Relaxed structures: Eu on Ga2AsP(001)

The contact is strained to fit the semiconductor's face, in one or more orientations, and the learned potential PET-MAD chose the terminations. DFT then relaxed each cell, with the semiconductor's middle held.

A periodic cell with two interfaces (As26Eu25Ga45P25), relaxed in r2SCAN:
121
Lattice="-7.8608 3.9307 0 -3.9304 -7.8615 0 4.6318 -1.75 39.7328" pbc="T T T"
As -3.93 -5.896 1.39
As -7.861 -1.965 1.39
As -3.93 -1.965 1.39
As -7.861 1.965 1.39
As -3.93 1.965 1.39
Ga -5.896 -5.896 2.83
Ga -9.826 -1.965 2.83
Ga -5.896 -1.965 2.83
Ga -1.965 -1.965 2.83
Ga -5.896 1.965 2.83
P -9.826 -3.931 4.172
P -5.896 -3.931 4.172
P -1.965 -3.931 4.172
P -5.896 0 4.172
P -1.965 0 4.172
Ga -7.861 -3.931 5.513
Ga -3.93 -3.931 5.513
Ga -7.861 0 5.513
Ga -3.93 0 5.513
Ga 0 0 5.513
As -3.948 -5.891 6.948
As -7.826 -1.97 6.962
As -3.895 -1.966 6.963
As -7.863 1.967 6.973
As -3.977 1.967 6.958
Ga -5.94 -5.88 8.37
Ga -1.964 -5.894 8.354
Ga -5.838 -1.998 8.414
Ga -1.947 -1.967 8.439
Ga -5.924 1.986 8.446
P -1.993 0.042 9.746
P -5.827 -3.967 9.777
P -1.94 -3.984 9.806
P -9.843 -3.859 9.787
P -5.891 -0.026 9.81
Ga -7.844 -0.791 11.035
Ga -4.026 -7.353 11.138
Ga -7.775 -3.585 11.124
Ga -3.882 -4.493 11.188
Ga -3.905 0.106 11.196
Eu -6.114 2.068 12.088
Eu -1.995 -2.152 12.252
Eu -5.495 -1.988 12.713
Eu -6.067 -5.774 12.774
Eu -1.872 -6.233 12.948
As -7.789 0.005 13.715
As -3.879 -1.829 15.274
As -2.005 -7.694 15.504
Eu -0.982 -0.747 15.617
Eu -4.901 1.117 15.566
As -5.914 -5.707 15.72
Eu -6.967 -2.818 15.829
Eu -3.068 -4.692 15.918
Eu -4.032 -1.727 18.402
As -5.114 1.11 18.514
Eu -2.058 -7.809 18.553
Eu -6.168 -5.749 18.7
Eu -0.037 -3.867 18.695
Eu -3.025 -4.496 21.32
P -4.193 -1.798 21.288
Eu -1.239 -1.349 21.251
Eu -4.986 1.041 21.474
Eu -6.823 -3.008 21.68
Eu -5.417 -6.371 23.367
P -1.278 -1.422 24.137
Eu -4.209 -1.396 24.152
Eu -2.458 -8.196 24.307
P -4.111 1.678 24.413
As -3.615 -5.875 25.933
Eu -6.145 -4.103 26.015
P 0.297 -5.508 26.191
Eu -1.796 -3.517 26.239
Eu -1.878 0.06 26.649
Eu -5.61 0.794 26.771
P -4.304 -1.843 27.159
Eu -1.484 -7.235 27.786
Ga -6.483 -1.744 28.333
Ga 0.027 -1.698 28.408
Ga -6.987 -5.665 28.544
Ga -4.321 -5.611 28.502
Ga -2.645 -1.82 28.894
As 0.761 -3.703 29.817
As -3.423 -7.617 29.947
As -7.083 -3.629 29.943
As -3.201 -3.882 29.988
As -3.192 0.25 30.087
Ga -1.31 -7.61 31.354
Ga -1.188 -3.849 31.373
Ga -5.228 0.258 31.4
Ga -5.144 -3.661 31.467
Ga -1.3 0.232 31.566
P 2.662 -1.712 32.74
P -1.253 -5.721 32.791
P -5.194 -5.636 32.819
P -1.251 -1.823 32.757
P -5.196 -1.699 32.782
Ga -7.159 -5.681 34.123
Ga -3.229 -5.681 34.123
Ga 0.701 -5.681 34.123
Ga -3.229 -1.75 34.123
Ga 0.701 -1.75 34.123
As -3.229 -7.646 35.562
As 0.701 -7.646 35.562
As -3.229 -3.715 35.562
As 0.701 -3.715 35.562
As -3.229 0.215 35.562
Ga -1.264 -7.646 37.001
Ga -5.194 -3.715 37.001
Ga -1.264 -3.715 37.001
Ga 2.667 -3.715 37.001
Ga -1.264 0.215 37.001
P -5.194 -5.681 38.343
P -1.264 -5.681 38.343
P -5.194 -1.75 38.343
P -1.264 -1.75 38.343
P 2.667 -1.75 38.343
Ga -3.229 -5.681 39.684
Ga 0.701 -5.681 39.684
Ga -3.229 -1.75 39.684
Ga 0.701 -1.75 39.684
Ga -3.229 2.181 39.684
